Relaxed structures: Fdd2 Ba3P4(010) on Pmn21 Cu2MgSiS4(010)

2 cells of Ba3P4(010) on 2 of Cu2MgSiS4(010), with [001] along [001]; the film is strained by +1.3% and −0.5% in the plane and −0.6% along its normal. The learned potential PET-MAD placed the film on the substrate, for up to three pairs of terminations. DFT then relaxed up to 6 Å on each side of the interface, with the rest of the substrate held and the rest of the film rigid, and the same atoms of each slab alone.

The interface (30 Ba, 24 Cu, 12 Mg, 40 P, 48 S and 12 Si atoms), relaxed in r2SCAN+rVV10:
166
Lattice="6.1539 0 0 0 15.0136 0 0 0 53.76" pbc="T T F"
S 0.742 1.722 6.639
S 0.742 5.784 6.641
S 0.742 9.229 6.639
S 0.742 13.29 6.641
Cu 2.822 1.859 7.358
Cu 2.821 5.642 7.362
Cu 2.822 9.366 7.358
Cu 2.821 13.149 7.362
S 4.043 7.505 7.548
S 4.043 15.012 7.548
Si 0.052 0 7.676
Si 0.052 7.506 7.676
Mg 0.133 3.753 7.872
Mg 0.133 11.259 7.872
S 3.796 3.752 8.024
S 3.796 11.258 8.024
S 0.677 0.004 9.752
S 0.677 7.51 9.752
Mg 3.14 0.002 9.851
Mg 3.14 7.508 9.851
Si 3.122 3.755 10.062
Si 3.122 11.262 10.062
S 0.988 3.755 10.165
S 0.988 11.262 10.165
Cu 0.01 1.832 10.93
Cu 0.008 5.68 10.928
Cu 0.01 9.339 10.93
Cu 0.008 13.187 10.928
S 3.891 2.024 11.057
S 3.89 5.487 11.055
S 3.891 9.531 11.057
S 3.89 12.994 11.055
S 0.801 1.72 13.101
S 0.801 5.787 13.101
S 0.801 9.226 13.101
S 0.801 13.294 13.101
Cu 3.069 1.895 13.203
Cu 3.069 5.612 13.203
Cu 3.069 9.402 13.203
Cu 3.069 13.119 13.203
S 4.064 0 14.018
S 4.064 7.507 14.018
Si 0.047 0 14.124
Si 0.047 7.507 14.124
Mg 0.06 3.753 14.268
Mg 0.06 11.26 14.268
S 3.762 3.753 14.363
S 3.762 11.26 14.363
S 0.685 0 16.164
S 0.685 7.507 16.164
Mg 3.137 0 16.259
Mg 3.137 7.507 16.259
Si 3.124 3.753 16.403
Si 3.124 11.26 16.403
S 0.987 3.753 16.51
S 0.987 11.26 16.51
Cu 6.146 1.858 17.324
Cu 6.146 5.648 17.324
Cu 6.146 9.365 17.324
Cu 6.146 13.155 17.324
S 3.878 2.034 17.427
S 3.878 5.473 17.427
S 3.878 9.54 17.427
S 3.878 12.98 17.427
S 0.773 1.763 19.513
S 0.768 5.795 19.507
S 0.743 9.253 19.509
Cu 2.997 9.336 19.534
S 0.811 13.329 19.5
Cu 3.033 1.855 19.552
Cu 3.033 5.596 19.566
Cu 3.078 13.131 19.583
S 4.075 0.011 20.381
S 4.021 7.489 20.364
Si 0.058 0.024 20.543
Si 6.152 7.519 20.521
S 3.699 11.197 20.624
S 3.71 3.719 20.683
Mg 0.023 3.793 20.729
Mg 0.003 11.332 20.675
S 0.732 0.071 22.608
Mg 3.208 0.192 22.635
S 0.617 7.52 22.589
Mg 3.066 7.684 22.583
Si 3.098 3.863 22.712
Si 3.165 11.308 22.684
S 1.012 11.406 22.939
S 0.95 3.932 23.028
Cu 5.984 9.531 23.173
Cu 6 2.012 23.298
S 4.063 13.046 23.435
S 3.812 5.623 23.593
S 3.853 9.649 23.843
S 3.847 2.203 23.895
Cu 6.05 5.851 24.146
Cu 1.536 13.472 24.101
Ba 5.4 11.844 26.015
Ba 2.453 4.422 26.163
P 2.143 13.353 26.235
P 5.818 5.791 26.386
P 4.273 6.97 27.445
Ba 3.998 0.556 27.56
P 0.965 1.744 27.615
P 4.284 9.261 27.59
P 0.922 14.45 27.697
Ba 1.177 8.065 27.786
P 2.406 2.871 28.947
P 5.601 10.443 28.975
Ba 5.575 4.242 29.106
Ba 2.556 11.798 29.062
Ba 1.004 0.541 30.689
Ba 4.154 8.07 30.656
P 4.026 14.162 30.744
P 0.974 6.648 30.755
P 5.733 5.529 32.087
P 2.656 13.036 32.087
P 5.728 3.235 32.205
Ba 2.616 4.385 32.153
P 2.651 10.742 32.205
Ba 5.693 11.892 32.153
P 0.954 2.115 33.541
P 4.031 9.622 33.541
Ba 4.107 0.734 33.598
Ba 1.03 8.241 33.598
Ba 5.647 4.486 35.223
Ba 2.571 11.993 35.223
P 2.494 5.87 35.277
P 5.571 13.377 35.277
P 1.118 6.995 36.611
P 4.195 14.502 36.611
Ba 1.084 0.632 36.667
P 4.202 1.782 36.736
Ba 4.161 8.139 36.667
P 1.125 9.289 36.736
P 5.577 2.897 38.078
Ba 2.567 4.28 38.126
P 2.5 10.403 38.078
Ba 5.644 11.787 38.126
Ba 4.104 0.526 39.745
Ba 1.028 8.033 39.745
P 4.033 6.649 39.803
P 0.956 14.156 39.803
P 2.656 5.529 41.142
P 5.733 13.036 41.142
Ba 5.693 4.385 41.208
Ba 2.616 11.892 41.208
P 2.651 3.235 41.26
P 5.728 10.742 41.26
P 4.024 2.123 42.604
P 0.947 9.629 42.604
Ba 1.029 0.703 42.693
Ba 4.106 8.21 42.693
Ba 2.499 4.533 44.26
Ba 5.576 12.04 44.26
P 5.535 5.848 44.452
P 2.458 13.355 44.452
Ba 4.12 0.778 45.564
Ba 1.043 8.285 45.564
P 1.118 1.805 45.796
P 4.175 7.005 45.848
P 4.195 9.312 45.796
P 1.098 14.511 45.848
P 2.435 3 47.113
P 5.512 10.507 47.113
Ba 5.487 4.212 47.172
Ba 2.411 11.718 47.172

The strained slab of Fdd2 Ba3P4(010) alone (30 Ba and 40 P atoms), relaxed in r2SCAN+rVV10:
70
Lattice="6.1539 0 0 0 15.0136 0 0 0 34.56" pbc="T T F"
Ba 2.435 4.566 6.745
Ba 5.513 12.072 6.746
P 5.536 5.785 6.857
P 2.459 13.291 6.857
P 1.086 1.773 8.113
P 4.163 9.28 8.113
P 4.2 6.971 8.168
P 1.123 14.477 8.168
Ba 4.128 0.503 8.367
Ba 1.052 8.01 8.368
P 2.463 2.945 9.482
P 5.54 10.451 9.483
Ba 5.598 4.272 9.686
Ba 2.521 11.778 9.686
Ba 1.064 0.592 11.25
Ba 4.141 8.098 11.25
P 0.985 6.665 11.366
P 4.062 14.172 11.366
P 5.753 5.543 12.696
P 2.676 13.05 12.696
P 5.748 3.25 12.814
Ba 2.636 4.399 12.762
P 2.671 10.757 12.814
Ba 5.713 11.906 12.762
Ba 4.127 0.749 14.208
P 0.974 2.13 14.151
Ba 1.05 8.256 14.208
P 4.051 9.637 14.151
Ba 5.667 4.5 15.833
Ba 2.59 12.007 15.833
P 2.514 5.885 15.886
P 5.591 13.392 15.886
P 1.138 7.01 17.22
P 4.215 14.517 17.22
Ba 1.104 0.647 17.277
P 4.222 1.797 17.345
Ba 4.181 8.154 17.277
P 1.145 9.303 17.345
P 5.597 2.911 18.687
Ba 2.587 4.295 18.735
P 2.52 10.418 18.687
Ba 5.663 11.802 18.735
Ba 4.124 0.541 20.355
P 4.053 6.664 20.413
Ba 1.047 8.048 20.355
P 0.976 14.171 20.413
Ba 5.713 4.399 21.818
P 2.676 5.543 21.751
Ba 2.636 11.906 21.818
P 5.753 13.05 21.751
P 2.671 3.25 21.869
P 5.748 10.757 21.869
P 4.044 2.137 23.214
P 0.967 9.644 23.214
Ba 1.048 0.718 23.303
Ba 4.125 8.225 23.303
Ba 2.519 4.548 24.87
Ba 5.596 12.055 24.87
P 5.555 5.862 25.061
P 2.478 13.369 25.061
Ba 4.14 0.792 26.174
Ba 1.063 8.299 26.174
P 1.138 1.82 26.406
P 4.215 9.327 26.406
P 4.195 7.019 26.457
P 1.118 14.526 26.457
P 2.455 3.015 27.723
P 5.532 10.522 27.723
Ba 5.507 4.226 27.782
Ba 2.43 11.733 27.782
